Relaxed structures: SrPtAuSn2

Films of SrPtAuSn2 with (100) faces were cut to different thicknesses. Each has the bulk's composition, and bare surfaces. Indices refer to the conventional cell of the ordered crystal (P4/nmm). The in-plane lattice was held at the bulk's, and all atoms relaxed.

SrPtAuSn2 (P4/nmm), relaxed in PBEsol:
{"group": "P4/nmm", "origin": 2, "cell": {"a": 4.679, "c": 10.739}, "sites": [["Au", "2a", 0.25, 0.75, 0], ["Pt", "2c", 0.25, 0.25, 0.3788], ["Sn", "2b", 0.25, 0.75, 0.5], ["Sn", "2c", 0.25, 0.25, 0.1355], ["Sr", "2c", 0.25, 0.25, 0.7539]]}

The (100) surface of SrPtAuSn2 (P4/nmm), 4.7 Å film, relaxed in r2SCAN:
10
Lattice="4.7198 0 0 0 10.7779 0 0 0 15.3394" pbc="T T F"
Sn 2.36 4.979 5.95
Sn 0 1.805 6.37
Sr 0 7.765 6.482
Au 2.36 0.497 7.053
Pt 0 4.354 7.174
Pt 2.36 6.424 8.165
Au 0 10.281 8.286
Sr 2.36 3.013 8.857
Sn 2.36 8.973 8.969
Sn 0 5.799 9.389

The (100) surface of SrPtAuSn2 (P4/nmm), 4.7 Å film, relaxed in PBEsol:
10
Lattice="4.6788 0 0 0 10.7394 0 0 0 15.3394" pbc="T T F"
Sn 2.339 4.895 5.923
Sn 0 1.83 6.434
Sr 0 7.691 6.477
Au 2.339 0.528 7.098
Pt 0 4.384 7.213
Pt 2.339 6.355 8.127
Au 0 10.212 8.241
Sr 2.339 3.049 8.863
Sn 2.339 8.909 8.906
Sn 0 5.845 9.417

The (100) surface of SrPtAuSn2 (P4/nmm), 7.0 Å film, relaxed in r2SCAN:
15
Lattice="4.7198 0 0 0 10.7779 0 0 0 17.6787" pbc="T T F"
Sn 0 1.371 6.256
Sn 2.36 5.261 6.423
Au 2.36 0.034 6.505
Sr 0 8.212 6.579
Pt 0 3.992 6.733
Au 0 0.127 8.839
Sr 2.36 2.63 8.839
Sn 0 5.542 8.839
Pt 2.36 6.752 8.839
Sn 2.36 9.379 8.839
Pt 0 3.992 10.945
Sr 0 8.212 11.1
Au 2.36 0.034 11.174
Sn 2.36 5.261 11.256
Sn 0 1.371 11.422

The (100) surface of SrPtAuSn2 (P4/nmm), 7.0 Å film, relaxed in PBEsol:
15
Lattice="4.6788 0 0 0 10.7394 0 0 0 17.6787" pbc="T T F"
Sn 0 1.361 6.256
Au 2.339 0.031 6.514
Sn 2.339 5.237 6.45
Sr 0 8.198 6.629
Pt 0 3.957 6.752
Au 0 0.125 8.839
Sr 2.339 2.613 8.839
Sn 0 5.523 8.839
Pt 2.339 6.75 8.839
Sn 2.339 9.368 8.839
Pt 0 3.957 10.927
Sr 0 8.198 11.049
Au 2.339 0.031 11.165
Sn 2.339 5.237 11.228
Sn 0 1.361 11.423

The (100) surface of SrPtAuSn2 (P4/nmm), 9.4 Å film, relaxed in r2SCAN:
20
Lattice="4.7198 0 0 0 10.7779 0 0 0 20.0181" pbc="T T F"
Sn 0 1.462 6.016
Sn 2.36 5.241 6.366
Au 2.36 0.164 6.67
Pt 0 4.017 6.701
Sr 0 8.092 6.752
Au 0 0.089 8.504
Sr 2.36 2.624 8.755
Pt 2.36 6.736 8.753
Sn 0 5.4 8.915
Sn 2.36 9.396 9.022
Sn 0 1.382 10.996
Sn 2.36 5.378 11.103
Pt 0 4.042 11.265
Sr 0 8.153 11.263
Au 2.36 10.689 11.514
Sr 2.36 2.686 13.266
Pt 2.36 6.761 13.317
Au 0 10.614 13.348
Sn 0 5.537 13.653
Sn 2.36 9.316 14.002

The (100) surface of SrPtAuSn2 (P4/nmm), 9.4 Å film, relaxed in PBEsol:
20
Lattice="4.6788 0 0 0 10.7394 0 0 0 20.0181" pbc="T T F"
Sn 0 1.456 6.023
Sn 2.339 5.224 6.4
Au 2.339 0.169 6.705
Pt 0 3.993 6.718
Sr 0 8.065 6.812
Au 0 0.09 8.496
Sr 2.339 2.622 8.763
Pt 2.339 6.729 8.75
Sn 0 5.374 8.927
Sn 2.339 9.377 9.052
Sn 0 1.362 10.966
Sn 2.339 5.366 11.091
Pt 0 4.01 11.268
Sr 0 8.117 11.255
Au 2.339 10.649 11.522
Sr 2.339 2.675 13.206
Pt 2.339 6.746 13.3
Au 0 10.57 13.313
Sn 0 5.516 13.618
Sn 2.339 9.283 13.995
